Relaxed structures: MgBr2 on WSTe

In the stack, the two sheets are strained by up to about 3% to share a cell.

The stack (Br6Mg3S4Te4W4), relaxed in r2SCAN+rVV10:
21
Lattice="6.6613 0 0 -3.3306 5.7688 0 0 0 24.2017" pbc="T T F"
S -0.001 1.924 6.988
S 3.329 1.923 6.989
S -1.667 4.807 6.989
S 1.663 4.808 6.988
W 3.327 0.002 8.474
W 6.659 0 8.472
W 1.665 2.886 8.472
W 4.993 2.884 8.473
Te 0.002 1.923 10.373
Te 3.329 1.924 10.381
Te -1.669 4.806 10.378
Te 1.661 4.81 10.376
Br 2.533 0.172 14.194
Br -0.805 2.095 14.2
Br 2.533 4.014 14.196
Mg 0.319 0.166 15.706
Mg 3.649 2.089 15.706
Mg 0.319 4.013 15.706
Br 4.75 0.17 17.197
Br 1.419 2.093 17.196
Br -1.911 4.017 17.197
